Relaxed structures from a DFT study of Co(CH2CHCH)(CO)3 adsorbed on Co/Si-terminated CoSi(100)

They can include metastable forms and reference structures, such as a clean host or a free molecule. Learned potentials proposed many of the starting structures, and made any amorphous part.

A slab (C6Co65H4O3Si64), relaxed in rev-vdW-DF2 with the first 64 atoms held:
142
Lattice="12.4992 0 0 0 12.4992 0 0 0 25" pbc="T T F"
Co 0 2.219 6
Co 6.25 2.219 6
Co 3.125 5.344 6
Co 9.374 5.344 6
Co 0 8.469 6
Co 6.25 8.469 6
Co 3.125 11.594 6
Co 9.374 11.594 6
Si 0.983 0 6.055
Si 7.232 0 6.055
Si 4.107 3.125 6.055
Si 10.357 3.125 6.055
Si 0.983 6.25 6.055
Si 7.232 6.25 6.055
Si 4.107 9.374 6.055
Si 10.357 9.374 6.055
Si 4.687 0.58 6.874
Si 10.937 0.58 6.874
Co 2.468 1.562 6.929
Co 8.718 1.562 6.929
Si 1.562 3.704 6.874
Si 7.812 3.704 6.874
Co 5.593 4.687 6.929
Co 11.842 4.687 6.929
Si 4.687 6.829 6.874
Si 10.937 6.829 6.874
Co 2.468 7.812 6.929
Co 8.718 7.812 6.929
Si 1.562 9.954 6.874
Si 7.812 9.954 6.874
Co 5.593 10.937 6.929
Co 11.842 10.937 6.929
Co 4.687 2.468 8.21
Co 10.937 2.468 8.21
Co 1.562 5.593 8.21
Co 7.812 5.593 8.21
Co 4.687 8.718 8.21
Co 10.937 8.718 8.21
Co 1.562 11.842 8.21
Co 7.812 11.842 8.21
Si 0.58 1.562 8.264
Si 6.829 1.562 8.264
Si 3.704 4.687 8.264
Si 9.954 4.687 8.264
Si 0.58 7.812 8.264
Si 6.829 7.812 8.264
Si 3.704 10.937 8.264
Si 9.954 10.937 8.264
Co 5.344 0 9.139
Co 11.594 0 9.139
Si 3.125 0.983 9.084
Si 9.374 0.983 9.084
Co 2.219 3.125 9.139
Co 8.469 3.125 9.139
Si 0 4.107 9.084
Si 6.25 4.107 9.084
Co 5.344 6.25 9.139
Co 11.594 6.25 9.139
Si 3.125 7.232 9.084
Si 9.374 7.232 9.084
Co 2.219 9.374 9.139
Co 8.469 9.374 9.139
Si 0 10.357 9.084
Si 6.25 10.357 9.084
Co 0.012 2.218 10.427
Co 6.264 2.227 10.424
Co 3.155 5.34 10.416
Co 9.393 5.36 10.428
Co 0.014 8.47 10.423
Co 6.262 8.47 10.422
Co 3.126 11.583 10.423
Co 9.388 11.599 10.413
Si 7.231 0.016 10.468
Si 4.112 3.124 10.493
Si 10.362 3.131 10.499
Si 0.988 6.244 10.479
Si 7.243 6.267 10.516
Si 4.109 9.369 10.492
Si 10.357 9.369 10.483
Si 0.974 12.486 10.507
Si 4.684 0.57 11.296
Si 10.953 0.572 11.322
Co 2.48 1.512 11.309
Co 8.726 1.565 11.286
Si 1.589 3.667 11.293
Si 7.825 3.725 11.299
Co 5.623 4.67 11.31
Co 11.86 4.66 11.347
Si 4.708 6.821 11.306
Co 2.502 7.771 11.299
Si 1.574 9.929 11.297
Si 7.806 9.963 11.293
Co 5.59 10.923 11.29
Si 10.952 6.777 11.366
Co 8.715 7.823 11.363
Co 11.84 10.919 11.366
Co 4.736 2.482 12.606
Co 10.984 2.465 12.618
Co 1.655 5.574 12.561
Co 7.895 5.635 12.642
Co 4.75 8.746 12.616
Co 10.965 8.678 12.571
Co 1.571 11.811 12.629
Co 7.833 11.909 12.569
Si 6.856 1.567 12.845
Si 0.614 7.732 12.807
Si 9.942 10.936 12.754
Si 0.606 1.494 12.885
Si 3.763 4.66 12.86
Si 10.009 4.698 12.9
Si 6.884 7.827 12.909
Si 3.714 10.914 12.866
Si 9.402 0.977 13.428
Co 2.243 3.037 13.391
Co 8.464 3.104 13.401
Co 5.354 6.209 13.41
Co 2.217 9.277 13.388
Si 6.318 10.36 13.422
Co 5.33 12.454 13.406
Si 3.211 0.914 13.465
Si 0.157 3.978 13.456
Si 6.358 4.086 13.461
Co 11.771 6.045 13.537
Si 3.237 7.179 13.459
Co 8.445 9.443 13.509
Si 0.069 10.144 13.5
Co 11.525 12.387 13.524
Si 9.424 7.295 13.618
Co 10.475 9.373 15.048
C 11.101 11.121 15.031
C 8.541 9.825 15.322
C 9.945 7.324 15.401
C 11.006 6.296 15.514
C 12.38 6.551 15.46
H 0.235 7.585 15.511
O 11.423 12.109 15.658
H 0.591 5.801 15.812
H 10.679 5.317 15.891
H 9.165 7.268 16.174
O 7.994 10.174 16.302
C 10.953 9.15 16.701
O 11.252 9.005 17.806

A slab (C6Co65H4O3Si64), relaxed in rev-vdW-DF2 with the first 64 atoms held:
142
Lattice="12.4992 0 0 0 12.4992 0 0 0 25" pbc="T T F"
Co 0 2.219 6
Co 6.25 2.219 6
Co 3.125 5.344 6
Co 9.374 5.344 6
Co 0 8.469 6
Co 6.25 8.469 6
Co 3.125 11.594 6
Co 9.374 11.594 6
Si 0.983 0 6.055
Si 7.232 0 6.055
Si 4.107 3.125 6.055
Si 10.357 3.125 6.055
Si 0.983 6.25 6.055
Si 7.232 6.25 6.055
Si 4.107 9.374 6.055
Si 10.357 9.374 6.055
Si 4.687 0.58 6.874
Si 10.937 0.58 6.874
Co 2.468 1.562 6.929
Co 8.718 1.562 6.929
Si 1.562 3.704 6.874
Si 7.812 3.704 6.874
Co 5.593 4.687 6.929
Co 11.842 4.687 6.929
Si 4.687 6.829 6.874
Si 10.937 6.829 6.874
Co 2.468 7.812 6.929
Co 8.718 7.812 6.929
Si 1.562 9.954 6.874
Si 7.812 9.954 6.874
Co 5.593 10.937 6.929
Co 11.842 10.937 6.929
Co 4.687 2.468 8.21
Co 10.937 2.468 8.21
Co 1.562 5.593 8.21
Co 7.812 5.593 8.21
Co 4.687 8.718 8.21
Co 10.937 8.718 8.21
Co 1.562 11.842 8.21
Co 7.812 11.842 8.21
Si 0.58 1.562 8.264
Si 6.829 1.562 8.264
Si 3.704 4.687 8.264
Si 9.954 4.687 8.264
Si 0.58 7.812 8.264
Si 6.829 7.812 8.264
Si 3.704 10.937 8.264
Si 9.954 10.937 8.264
Co 5.344 0 9.139
Co 11.594 0 9.139
Si 3.125 0.983 9.084
Si 9.374 0.983 9.084
Co 2.219 3.125 9.139
Co 8.469 3.125 9.139
Si 0 4.107 9.084
Si 6.25 4.107 9.084
Co 5.344 6.25 9.139
Co 11.594 6.25 9.139
Si 3.125 7.232 9.084
Si 9.374 7.232 9.084
Co 2.219 9.374 9.139
Co 8.469 9.374 9.139
Si 0 10.357 9.084
Si 6.25 10.357 9.084
Co 0.021 2.228 10.423
Co 6.273 2.213 10.421
Co 3.12 5.332 10.438
Co 9.384 5.34 10.424
Co 0.016 8.463 10.426
Co 6.258 8.464 10.421
Co 3.142 11.6 10.426
Co 9.388 11.593 10.423
Si 0.989 0.002 10.494
Si 7.239 0.002 10.493
Si 4.114 3.125 10.484
Si 10.362 3.127 10.491
Si 0.976 6.239 10.513
Si 7.23 6.249 10.487
Si 4.107 9.369 10.491
Si 10.359 9.383 10.475
Si 4.713 0.564 11.29
Si 10.946 0.567 11.298
Co 8.748 1.544 11.315
Co 2.476 1.569 11.347
Si 1.583 3.692 11.346
Si 7.82 3.696 11.301
Co 5.608 4.659 11.303
Si 4.687 6.816 11.298
Si 10.941 6.826 11.31
Co 2.484 7.774 11.316
Co 8.722 7.793 11.296
Si 1.574 9.946 11.3
Si 7.816 9.947 11.299
Co 5.611 10.903 11.305
Co 11.863 10.915 11.303
Co 11.847 4.683 11.35
Co 4.746 2.469 12.583
Co 11.003 2.483 12.61
Co 7.862 5.628 12.607
Co 4.731 8.725 12.609
Co 10.966 8.755 12.572
Co 1.614 11.851 12.616
Co 7.863 11.863 12.609
Co 1.569 5.56 12.676
Si 0.626 1.523 12.811
Si 3.722 4.651 12.825
Si 9.97 4.694 12.815
Si 0.598 7.829 12.791
Si 3.745 10.891 12.846
Si 9.991 10.925 12.848
Si 6.87 1.552 12.854
Si 6.851 7.798 12.852
Si 3.253 0.862 13.441
Co 8.471 3.086 13.41
Co 5.322 6.19 13.396
Si 9.448 7.225 13.446
Co 2.204 9.315 13.411
Co 8.464 9.331 13.408
Co 5.357 12.436 13.392
Co 11.589 12.449 13.406
Si 9.476 0.951 13.47
Si 0.022 4.002 13.482
Si 6.356 4.08 13.457
Co 11.599 6.29 13.523
Si 3.208 7.179 13.483
Si 0.089 10.315 13.472
Si 6.35 10.311 13.467
Co 2.322 2.978 13.66
C 11.902 6.89 15.245
C 0.972 3.182 15.306
C 3.42 3.525 15.406
Co 0.306 5.114 15.383
H 0.218 2.401 15.481
H 3.398 4.613 15.469
H 4.4 3.077 15.58
C 2.273 2.758 15.689
O 11.737 7.779 16.003
H 2.388 1.746 16.098
C 11.492 4.551 16.394
C 1.547 5.858 16.449
O 10.63 4.142 17.043
O 2.274 6.334 17.206

A slab (C6Co65H4O3Si64), relaxed in rev-vdW-DF2 with the first 64 atoms held:
142
Lattice="12.4992 0 0 0 12.4992 0 0 0 25" pbc="T T F"
Co 0 2.219 6
Co 6.25 2.219 6
Co 3.125 5.344 6
Co 9.374 5.344 6
Co 0 8.469 6
Co 6.25 8.469 6
Co 3.125 11.594 6
Co 9.374 11.594 6
Si 0.983 0 6.055
Si 7.232 0 6.055
Si 4.107 3.125 6.055
Si 10.357 3.125 6.055
Si 0.983 6.25 6.055
Si 7.232 6.25 6.055
Si 4.107 9.374 6.055
Si 10.357 9.374 6.055
Si 4.687 0.58 6.874
Si 10.937 0.58 6.874
Co 2.468 1.562 6.929
Co 8.718 1.562 6.929
Si 1.562 3.704 6.874
Si 7.812 3.704 6.874
Co 5.593 4.687 6.929
Co 11.842 4.687 6.929
Si 4.687 6.829 6.874
Si 10.937 6.829 6.874
Co 2.468 7.812 6.929
Co 8.718 7.812 6.929
Si 1.562 9.954 6.874
Si 7.812 9.954 6.874
Co 5.593 10.937 6.929
Co 11.842 10.937 6.929
Co 4.687 2.468 8.21
Co 10.937 2.468 8.21
Co 1.562 5.593 8.21
Co 7.812 5.593 8.21
Co 4.687 8.718 8.21
Co 10.937 8.718 8.21
Co 1.562 11.842 8.21
Co 7.812 11.842 8.21
Si 0.58 1.562 8.264
Si 6.829 1.562 8.264
Si 3.704 4.687 8.264
Si 9.954 4.687 8.264
Si 0.58 7.812 8.264
Si 6.829 7.812 8.264
Si 3.704 10.937 8.264
Si 9.954 10.937 8.264
Co 5.344 0 9.139
Co 11.594 0 9.139
Si 3.125 0.983 9.084
Si 9.374 0.983 9.084
Co 2.219 3.125 9.139
Co 8.469 3.125 9.139
Si 0 4.107 9.084
Si 6.25 4.107 9.084
Co 5.344 6.25 9.139
Co 11.594 6.25 9.139
Si 3.125 7.232 9.084
Si 9.374 7.232 9.084
Co 2.219 9.374 9.139
Co 8.469 9.374 9.139
Si 0 10.357 9.084
Si 6.25 10.357 9.084
Co 0.021 2.228 10.423
Co 6.273 2.213 10.421
Co 3.12 5.332 10.438
Co 9.383 5.34 10.423
Co 0.016 8.463 10.426
Co 6.257 8.464 10.421
Co 3.141 11.6 10.426
Co 9.388 11.593 10.423
Si 0.989 0.001 10.494
Si 7.239 0.002 10.493
Si 4.113 3.125 10.484
Si 10.362 3.127 10.49
Si 0.976 6.239 10.513
Si 7.23 6.248 10.487
Si 4.106 9.369 10.491
Si 10.359 9.382 10.475
Si 4.712 0.564 11.29
Si 10.945 0.567 11.298
Co 8.748 1.544 11.314
Co 2.476 1.569 11.347
Si 1.583 3.692 11.346
Si 7.819 3.696 11.301
Co 5.607 4.659 11.304
Si 4.686 6.816 11.298
Si 10.941 6.826 11.31
Co 2.484 7.775 11.316
Co 8.721 7.793 11.295
Si 1.573 9.945 11.3
Si 7.816 9.947 11.299
Co 5.61 10.903 11.305
Co 11.863 10.915 11.303
Co 11.847 4.683 11.352
Co 4.745 2.468 12.583
Co 11.003 2.484 12.609
Co 7.861 5.628 12.607
Co 4.73 8.725 12.609
Co 10.965 8.755 12.572
Co 1.614 11.851 12.616
Co 7.863 11.864 12.609
Co 1.567 5.561 12.675
Si 0.625 1.522 12.809
Si 3.72 4.651 12.825
Si 9.969 4.693 12.812
Si 0.596 7.827 12.792
Si 3.744 10.892 12.846
Si 9.991 10.925 12.848
Si 6.87 1.552 12.853
Si 6.85 7.798 12.853
Si 3.252 0.865 13.443
Co 8.47 3.086 13.409
Co 5.321 6.19 13.396
Si 9.446 7.226 13.445
Co 2.203 9.315 13.411
Co 8.463 9.331 13.408
Co 5.356 12.436 13.393
Co 11.589 12.449 13.406
Si 9.477 0.952 13.47
Si 0.024 4.003 13.486
Si 6.354 4.079 13.457
Co 11.596 6.289 13.526
Si 3.206 7.179 13.483
Si 0.088 10.315 13.472
Si 6.35 10.311 13.467
Co 2.319 2.98 13.656
C 0.953 3.18 15.299
C 11.887 6.888 15.252
C 3.396 3.557 15.405
Co 0.26 5.106 15.4
H 0.209 2.389 15.474
H 3.355 4.645 15.463
H 4.382 3.126 15.586
C 2.259 2.774 15.686
O 11.723 7.784 16.002
H 2.387 1.766 16.101
C 11.41 4.528 16.356
C 1.475 5.817 16.517
O 10.523 4.112 16.965
O 2.187 6.269 17.303

A slab (C6Co65H4O3Si64), relaxed in rev-vdW-DF2 with the first 64 atoms held:
142
Lattice="12.4992 0 0 0 12.4992 0 0 0 25" pbc="T T F"
Co 0 2.219 6
Co 6.25 2.219 6
Co 3.125 5.344 6
Co 9.374 5.344 6
Co 0 8.469 6
Co 6.25 8.469 6
Co 3.125 11.594 6
Co 9.374 11.594 6
Si 0.983 0 6.055
Si 7.232 0 6.055
Si 4.107 3.125 6.055
Si 10.357 3.125 6.055
Si 0.983 6.25 6.055
Si 7.232 6.25 6.055
Si 4.107 9.374 6.055
Si 10.357 9.374 6.055
Si 4.687 0.58 6.874
Si 10.937 0.58 6.874
Co 2.468 1.562 6.929
Co 8.718 1.562 6.929
Si 1.562 3.704 6.874
Si 7.812 3.704 6.874
Co 5.593 4.687 6.929
Co 11.842 4.687 6.929
Si 4.687 6.829 6.874
Si 10.937 6.829 6.874
Co 2.468 7.812 6.929
Co 8.718 7.812 6.929
Si 1.562 9.954 6.874
Si 7.812 9.954 6.874
Co 5.593 10.937 6.929
Co 11.842 10.937 6.929
Co 4.687 2.468 8.21
Co 10.937 2.468 8.21
Co 1.562 5.593 8.21
Co 7.812 5.593 8.21
Co 4.687 8.718 8.21
Co 10.937 8.718 8.21
Co 1.562 11.842 8.21
Co 7.812 11.842 8.21
Si 0.58 1.562 8.264
Si 6.829 1.562 8.264
Si 3.704 4.687 8.264
Si 9.954 4.687 8.264
Si 0.58 7.812 8.264
Si 6.829 7.812 8.264
Si 3.704 10.937 8.264
Si 9.954 10.937 8.264
Co 5.344 0 9.139
Co 11.594 0 9.139
Si 3.125 0.983 9.084
Si 9.374 0.983 9.084
Co 2.219 3.125 9.139
Co 8.469 3.125 9.139
Si 0 4.107 9.084
Si 6.25 4.107 9.084
Co 5.344 6.25 9.139
Co 11.594 6.25 9.139
Si 3.125 7.232 9.084
Si 9.374 7.232 9.084
Co 2.219 9.374 9.139
Co 8.469 9.374 9.139
Si 0 10.357 9.084
Si 6.25 10.357 9.084
Co 0.013 2.222 10.426
Co 6.266 2.205 10.421
Co 3.147 5.347 10.416
Co 9.387 5.343 10.422
Co 0.013 8.47 10.417
Co 6.256 8.463 10.424
Co 3.136 11.6 10.431
Co 9.382 11.596 10.427
Si 0.986 0.005 10.505
Si 4.117 3.113 10.48
Si 10.361 3.132 10.508
Si 7.238 6.248 10.493
Si 0.992 6.264 10.462
Si 4.1 9.37 10.507
Si 10.354 9.383 10.479
Si 7.23 12.497 10.499
Si 4.697 0.558 11.305
Si 10.942 0.589 11.301
Co 8.743 1.539 11.314
Si 1.571 3.681 11.308
Si 7.829 3.693 11.299
Co 5.632 4.646 11.294
Co 11.847 4.697 11.322
Si 4.709 6.816 11.287
Si 10.938 6.824 11.303
Co 8.727 7.792 11.304
Si 1.574 9.946 11.323
Si 7.808 9.944 11.304
Co 5.597 10.897 11.317
Co 11.848 10.93 11.291
Co 2.461 1.572 11.368
Co 2.473 7.805 11.364
Co 1.619 5.573 12.538
Co 4.726 2.47 12.6
Co 11.025 2.518 12.644
Co 7.885 5.62 12.618
Co 4.702 8.693 12.63
Co 10.964 8.745 12.589
Co 1.597 11.831 12.629
Co 7.847 11.858 12.615
Si 3.748 4.64 12.751
Si 0.567 7.79 12.754
Si 9.978 10.934 12.849
Si 0.639 1.535 12.876
Si 6.858 1.544 12.864
Si 10.005 4.691 12.9
Si 6.846 7.796 12.866
Si 3.722 10.867 12.896
Co 8.475 3.078 13.4
Co 5.355 6.162 13.373
Si 9.461 7.212 13.445
Co 8.457 9.325 13.413
Si 0.014 10.342 13.435
Co 5.326 12.439 13.407
Co 11.578 12.473 13.406
Si 3.215 0.877 13.471
Si 9.477 0.956 13.464
Si 0.082 4.117 13.453
Si 6.373 4.06 13.453
Co 11.635 6.205 13.55
Si 3.221 7.035 13.497
Co 2.139 9.247 13.534
Si 6.328 10.303 13.476
Co 2.276 3.073 13.675
Co 1.265 6.1 15.038
C 1.746 7.92 14.979
C 1.081 4.047 15.271
C 3.465 3.458 15.43
H 3.777 4.506 15.39
C 11.719 6.419 15.359
H 4.251 2.747 15.692
C 2.123 3.143 15.69
H 0.106 3.7 15.683
O 1.986 8.908 15.651
H 1.854 2.205 16.189
O 11.224 6.611 16.406
C 1.774 6.023 16.693
O 2.117 5.958 17.793
